Relaxed structures: I41md NbAs(103) on R-3c NdAlO3(11-20)

3 cells of NbAs(103) on 2 of NdAlO3(11-20), with [33-1] along [1-102]; the film is strained by +1.9% and −4.3% in the plane and +0.5% along its normal. The learned potential PET-MAD placed the film on the substrate, for up to three pairs of terminations. DFT then relaxed up to 6 Å on each side of the interface, with the rest of the substrate held and the rest of the film rigid, and the same atoms of each slab alone.

The interface (28 Al, 30 As, 30 Nb, 28 Nd and 84 O atoms), relaxed in r2SCAN+rVV10:
200
Lattice="5.1956 7.4897 0 -5.3569 7.4897 0 0 0 44.8" pbc="T T F"
O 1.613 3.714 6.666
O -1.74 7.522 6.668
O 3.536 7.522 6.668
O 1.532 11.204 6.666
O -0.058 5.619 7.534
O -0.139 13.109 7.534
Nd -2.7 5.621 7.589
Nd 2.576 5.621 7.589
O -0.021 1.87 7.735
Nd -2.741 9.364 7.658
O -0.102 9.36 7.735
Nd 2.535 9.364 7.658
Al 0.165 3.769 7.777
Al -0.289 7.466 7.777
Al 4.988 7.466 7.777
Al 0.085 11.259 7.777
O -1.453 3.815 8.81
O -3.949 7.42 8.818
O 1.327 7.42 8.818
O -1.534 11.305 8.81
O 1.147 3.821 9.285
O -1.272 7.41 9.285
O 4.005 7.41 9.285
O 1.067 11.311 9.285
O -2.737 9.362 10.239
O 2.539 9.362 10.239
Nd -0.02 1.873 10.376
Al -2.671 3.734 10.398
Nd -0.06 5.619 10.412
Al -2.727 7.5 10.399
Al 2.549 7.5 10.399
Nd -0.101 9.363 10.376
Al -2.752 11.224 10.398
Nd -0.141 13.108 10.412
O -2.7 5.616 10.544
O 2.576 5.616 10.544
O -1.241 3.617 11.617
O -4.157 7.618 11.619
O 1.12 7.618 11.619
O -1.322 11.107 11.617
O 1.403 3.613 11.894
O -1.525 7.619 11.893
O 3.752 7.619 11.893
O 1.322 11.103 11.894
O -0.061 5.617 12.841
O -0.141 13.107 12.841
Al 0 0 13.092
Al -0.04 3.745 13.092
Nd -2.699 5.617 13.092
Nd 2.578 5.617 13.092
Al -0.081 7.49 13.092
Nd -2.739 9.362 13.092
Nd 2.537 9.362 13.092
Al -0.121 11.235 13.092
O -0.02 1.872 13.343
O -0.101 9.362 13.343
O -1.486 3.921 14.296
O -3.912 7.313 14.296
O 1.365 7.313 14.296
O -1.566 11.411 14.296
O 1.152 3.921 14.546
O -1.273 7.313 14.546
O 4.003 7.313 14.546
O 1.072 11.411 14.546
O -2.739 9.362 15.499
O 2.537 9.362 15.499
Nd -0.02 1.872 15.75
Al -2.678 3.745 15.75
Al 2.598 3.745 15.75
Nd -0.061 5.617 15.75
Al -2.719 7.49 15.75
Al 2.558 7.49 15.75
Nd -0.101 9.362 15.75
Nd -0.141 13.107 15.75
O -2.699 5.617 16.001
O 2.578 5.617 16.001
O -1.233 3.568 16.954
O -4.164 7.666 16.954
O 1.112 7.666 16.954
O -1.314 11.058 16.954
O 1.405 3.568 17.205
O -1.526 7.666 17.205
O 3.75 7.666 17.205
O 1.324 11.058 17.205
O -0.061 5.617 18.158
O -0.141 13.107 18.158
Al 0 0 18.408
Al -0.04 3.745 18.408
Nd -2.699 5.617 18.408
Nd 2.578 5.617 18.408
Al -0.081 7.49 18.408
Nd -2.739 9.362 18.408
Nd 2.537 9.362 18.408
Al -0.121 11.235 18.408
O -0.02 1.872 18.659
O -0.101 9.362 18.659
O -3.852 7.341 19.533
O 1.423 7.339 19.539
O -1.517 3.899 19.584
O -1.603 11.387 19.579
O 1.121 3.891 19.925
O -1.243 7.35 19.904
O 4.04 7.353 19.914
O 1.033 11.361 19.938
O -2.742 9.366 20.892
O 2.553 9.373 20.873
Nd -0.124 9.374 21.048
Nd -0.045 1.874 21.057
Al -2.669 3.742 21.096
Al 2.602 3.756 21.093
Nd -0.065 5.633 21.067
Al -2.733 7.478 21.059
Al 2.55 7.501 21.074
Nd -0.157 13.101 21.067
O -2.71 5.602 21.262
O 2.584 5.629 21.282
O -4.265 7.568 22.06
O 1.01 7.604 22.057
O -1.191 3.658 22.216
O -1.258 11.13 22.184
O 1.497 3.667 22.71
O -1.58 7.577 22.653
O 3.695 7.622 22.693
O 1.422 11.1 22.807
O -0.056 5.649 23.541
O -0.171 13.078 23.518
Al -0.083 3.73 23.628
Al -5.187 7.498 23.607
Al 0.099 7.553 23.598
Nd -2.639 5.617 23.737
Nd 2.612 5.666 23.749
Al -0.263 11.193 23.69
O 0.012 1.866 23.798
Nd -2.725 9.312 23.884
O -0.188 9.358 23.868
Nd 2.643 9.392 24.041
O -3.724 7.42 24.618
O 1.582 7.511 24.604
O -1.768 11.274 24.918
O -1.255 3.797 25.013
As -0.621 13.422 26.484
As 1.147 5.605 26.587
As -2.421 5.851 26.678
Nb -0.755 3.964 27.018
Nb -2.25 11.498 26.978
As -0.564 1.43 27.13
As -2.371 8.936 27.124
As 1.122 9.062 27.11
Nb 1.044 11.63 27.36
Nb -0.569 7.172 27.844
Nb 2.858 7.163 27.862
Nb -4.16 7.227 27.989
As 1.163 3.621 28.961
As -2.338 3.641 29.109
As -0.711 11.145 29.112
Nb -2.438 9.348 29.736
Nb 1.09 9.347 29.743
Nb -0.58 1.853 29.751
As -2.328 6.797 29.803
As 1.141 6.801 29.777
As 4.604 6.793 29.802
Nb -0.581 4.976 30.445
Nb 2.881 4.981 30.454
Nb 1.069 12.514 30.457
As -4.182 8.936 31.676
As -0.664 8.936 31.676
As 2.853 8.936 31.676
As -2.365 4.595 32.377
As 1.153 4.595 32.377
Nb -2.406 7.155 32.371
Nb 1.111 7.155 32.371
Nb 4.629 7.155 32.371
As -0.687 12.084 32.377
Nb -0.591 2.801 33.052
Nb -2.43 10.29 33.052
Nb 1.087 10.291 33.052
As -4.161 6.767 34.304
As -0.644 6.767 34.304
As 2.874 6.767 34.304
As 1.172 2.338 34.945
As -0.667 9.828 34.945
As 2.85 9.828 34.945
Nb -2.389 4.944 34.956
Nb 1.129 4.944 34.956
Nb -0.711 12.434 34.956
Nb -2.409 8.025 35.856
Nb 1.109 8.025 35.856
Nb 4.626 8.025 35.856
As -0.627 4.434 36.858
As 2.891 4.434 36.858
As 1.051 11.924 36.858
Nb 1.137 2.728 37.393
Nb -0.703 10.218 37.393
Nb 2.815 10.218 37.393
Nb -2.392 5.996 37.783
Nb 1.125 5.996 37.783
Nb -0.714 13.485 37.783
As -4.15 7.843 38.052
As -0.632 7.843 38.052
As 2.885 7.843 38.052

The strained slab of I41md NbAs(103) alone (30 As and 30 Nb atoms), relaxed in r2SCAN+rVV10:
60
Lattice="5.1956 7.4897 0 -5.3569 7.4897 0 0 0 25.6" pbc="T T F"
As -2.332 5.68 6.948
As 1.186 5.68 6.949
As -0.654 13.17 6.948
As -0.504 1.491 7.576
As -2.343 8.98 7.576
As 1.174 8.981 7.575
Nb -0.568 4.04 7.849
Nb -2.407 11.53 7.849
Nb 1.11 11.53 7.849
Nb -4.096 7.154 8.33
Nb -0.579 7.154 8.33
Nb 2.939 7.154 8.33
As -2.318 3.582 9.66
As 1.199 3.582 9.66
As -0.64 11.072 9.66
Nb -0.548 1.795 10.241
As -2.334 6.747 10.246
As 1.183 6.747 10.247
Nb -2.388 9.284 10.241
Nb 1.13 9.284 10.241
As -0.657 14.237 10.246
Nb -0.567 4.965 10.962
Nb 2.95 4.965 10.962
Nb 1.111 12.455 10.962
As -4.141 8.881 12.169
As -0.623 8.881 12.169
As 2.894 8.881 12.169
As -2.324 4.539 12.87
As 1.194 4.539 12.87
Nb -2.365 7.099 12.864
Nb 1.152 7.099 12.864
Nb 4.67 7.099 12.864
As -0.646 12.029 12.87
Nb -0.55 2.745 13.545
Nb -2.39 10.235 13.545
Nb 1.128 10.235 13.545
As -4.121 6.711 14.796
As -0.603 6.711 14.796
As 2.914 6.711 14.796
As 1.213 2.283 15.437
Nb -2.348 4.888 15.449
Nb 1.169 4.888 15.449
As -0.626 9.772 15.437
As 2.891 9.772 15.437
Nb -0.67 12.378 15.449
Nb -2.368 7.97 16.348
Nb 1.149 7.97 16.348
Nb 4.667 7.97 16.348
As -0.586 4.379 17.35
As 2.931 4.379 17.35
As 1.092 11.869 17.35
Nb 1.177 2.673 17.886
Nb -0.662 10.162 17.886
Nb 2.855 10.162 17.886
Nb -2.352 5.94 18.275
Nb 1.166 5.94 18.275
Nb -0.673 13.43 18.275
As -4.109 7.788 18.545
As -0.592 7.788 18.545
As 2.926 7.788 18.545
